Relaxed surfaces of Mn2P (P-62m)

Miller indices refer to the conventional cell with roughly a = 6.0 Å, c = 3.4 Å. A slab's termination, or an adsorbate's site, needn't be the most stable one. Unless it was free, the lattice is the bulk crystal's, which may come from another functional.

A (11-21) slab (30 Mn and 15 P atoms, net moment 68.1 μB), relaxed in r2SCAN with the first 13 atoms held:
45
Lattice="7.0392 0 0 -1.0429 6.9615 0 0 0 24.4918" pbc="T T F"
P 5.165 0.569 10.495
P -0.203 5.192 10.495
Mn 1.761 2.044 11.714
P 3.261 3.786 11.711
Mn 0.02 0.023 12.123
Mn 5.483 4.307 12.212
Mn 3.447 6.06 12.212
Mn 4.474 1.758 12.534
Mn 1.076 4.685 12.534
P 2.488 0.143 12.78
P -0.227 2.482 12.78
Mn 3.408 3.957 13.999
P 4.909 5.699 13.997
P 5.962 6.921 6.883
Mn 4.495 5.218 7.104
Mn 2.197 0.512 7.502
Mn 0.181 2.248 7.502
Mn 2.741 3.182 7.577
Mn 4.835 0.81 7.952
Mn 0.085 4.902 7.952
P 5.174 3.237 8.097
P 2.435 5.597 8.097
Mn 0.097 0.113 9.32
P 1.61 1.869 9.417
Mn 4.355 5.056 9.833
Mn 3.838 2.399 9.93
Mn 1.803 4.151 9.93
Mn 6.478 2.763 10.246
Mn 1.773 6.816 10.246
Mn 1.651 1.917 14.414
Mn 6.144 1.001 14.496
Mn 0.079 6.224 14.496
Mn 6.108 3.676 14.818
Mn 2.731 6.585 14.818
P 4.13 2.047 15.022
P 1.413 4.388 15.022
Mn 5.052 5.866 16.337
P 0.531 0.616 16.418
Mn 2.736 1.18 16.795
Mn 0.762 2.88 16.795
Mn 3.337 3.875 16.795
Mn 5.365 1.577 17.082
Mn 0.765 5.54 17.082
P 5.843 3.986 17.346
P 3.076 6.369 17.346

A (10-10) slab (12 Mn and 6 P atoms, net moment 27 μB), relaxed in r2SCAN with the first 6 atoms held:
18
Lattice="3.4055 0 0 0 6.1606 0 0 0 23.8906" pbc="T T F"
Mn 1.703 0.812 10.666
P 1.703 3.083 11.015
Mn 0 4.814 11.412
Mn 0 1.86 12.479
P 1.703 6.142 12.808
Mn 1.703 3.854 13.244
Mn 0 4.628 7.22
P 1.703 2.992 7.422
Mn 1.703 0.678 7.792
Mn 0 2.493 9.186
Mn 1.703 4.608 9.247
P 0 0.022 9.331
Mn 1.703 1.581 14.578
Mn 0 5.642 14.574
P 0 3.172 14.663
Mn 1.703 3.852 16.223
P 1.703 0.034 16.409
Mn 0 1.701 16.806

A (20-21) slab (30 Mn and 15 P atoms, net moment 66.2 μB), relaxed in r2SCAN with the first 16 atoms held:
45
Lattice="6.1606 0 0 -3.0742 8.654 0 0 0 24.1339" pbc="T T F"
Mn 1.558 1.347 10.691
Mn -1.727 7.327 11.342
P 3.105 5.126 11.39
Mn 3.625 2.738 11.676
Mn -0.768 4.857 11.734
Mn 5.349 0.474 11.805
P -0.039 2.639 11.803
P 3.078 0.258 12.08
Mn 1.226 6.669 12.182
Mn 1.558 4.027 12.792
Mn 1.347 1.354 13.443
P 3.105 7.806 13.491
Mn 3.625 5.419 13.777
Mn -0.768 7.537 13.835
Mn -0.812 3.154 13.906
P -0.039 5.319 13.904
Mn 4.262 1.954 7.177
P 0.021 8.422 7.176
P 3.102 5.948 7.443
Mn 2.352 8.171 7.444
Mn 0.524 5.961 7.528
Mn 2.299 3.823 7.561
P -0.025 3.47 7.665
Mn 1.338 1.331 7.972
Mn -1.538 7.358 8.539
Mn 4.45 4.666 9.124
P 3.112 2.452 9.325
Mn 3.637 0.044 9.598
Mn -0.737 2.154 9.607
Mn 2.279 6.416 9.641
P 3.078 8.594 9.697
P -0.026 6.252 9.972
Mn 1.179 3.994 10.057
P 3.062 2.923 14.141
Mn 4.309 0.686 14.323
Mn 1.512 6.73 15.003
Mn 1.387 4.057 15.571
P 0.031 1.95 15.758
Mn -2.538 8.078 15.801
Mn 2.309 1.545 15.965
Mn -0.799 5.796 16.106
P -0.151 8.006 16.147
Mn 4.18 3.401 16.336
P 3.066 5.633 16.319
Mn 4.606 0.733 17.023

A (30-32) slab (54 Mn and 27 P atoms, net moment 119.8 μB), relaxed in r2SCAN with the first 27 atoms held:
81
Lattice="6.1606 0 0 0.0123 14.7779 0 0 0 24.6748" pbc="T T F"
Mn 5.361 12.586 10.831
Mn 4.313 10.099 10.854
Mn 3.625 0.068 11.025
P 3.105 2.472 11.082
Mn 4.645 7.397 11.083
P 3.09 12.334 11.072
P 6.134 14.73 11.137
Mn 4.433 4.658 11.347
Mn 5.393 2.157 11.383
Mn 1.226 3.887 12.084
Mn 2.275 6.374 12.061
Mn 1.558 1.185 12.313
P 6.164 6.122 12.303
Mn 0.551 8.634 12.256
P 0.031 11.038 12.312
P 3.048 8.518 12.367
Mn 2.319 10.723 12.614
Mn 1.359 13.224 12.577
Mn 5.349 0.163 13.291
Mn 4.313 12.453 13.315
Mn 3.625 2.422 13.486
P 3.105 4.826 13.542
Mn 4.645 9.751 13.543
P 3.09 14.688 13.533
P 6.122 2.306 13.597
Mn 5.393 4.511 13.844
Mn 4.433 7.012 13.807
Mn 2.361 1.736 7.159
P 3.167 3.854 7.291
Mn 1.534 11.256 7.258
Mn 1.316 14.008 7.277
P 0.085 1.387 7.364
Mn 0.555 3.847 7.405
P 0.029 6.312 7.376
Mn 2.367 6.045 7.611
Mn 1.127 8.496 7.672
Mn 5.382 10.276 8.272
Mn 4.461 7.744 8.402
P 3.078 9.905 8.427
P 6.045 12.465 8.453
P 3.136 0.08 8.622
Mn 4.65 5.088 8.605
Mn 3.588 12.456 8.574
Mn 4.48 2.361 8.8
Mn 5.393 14.624 8.923
Mn 2.297 4.001 9.53
Mn 1.202 1.528 9.626
Mn 0.575 6.275 9.81
P 6.15 3.796 9.866
P 3.089 6.154 9.902
P 0.026 8.7 9.901
Mn 1.536 13.599 9.879
Mn 2.346 8.361 10.11
Mn 1.322 10.874 10.084
Mn 2.285 8.716 14.542
Mn 1.216 6.235 14.57
P 6.152 8.465 14.732
Mn 0.547 10.975 14.73
P 0.043 13.372 14.744
Mn 1.542 3.553 14.77
P 3.044 10.858 14.818
Mn 2.327 13.055 15.045
Mn 1.347 0.803 15.058
Mn 5.342 2.489 15.802
Mn 4.354 14.756 15.801
Mn 3.619 4.775 15.905
P 3.096 2.316 16.035
Mn 4.625 12.052 16.043
P 6.038 4.638 16.206
P 3.124 7.25 16.155
Mn 5.405 6.835 16.336
Mn 4.463 9.37 16.31
Mn 1.14 8.657 16.955
Mn 2.313 11.094 17.092
Mn 0.553 13.341 17.157
P 0.101 0.972 17.263
Mn 1.562 5.892 17.301
P 0.01 10.84 17.253
P 3.066 13.267 17.344
Mn 1.319 3.116 17.394
Mn 2.413 0.679 17.646
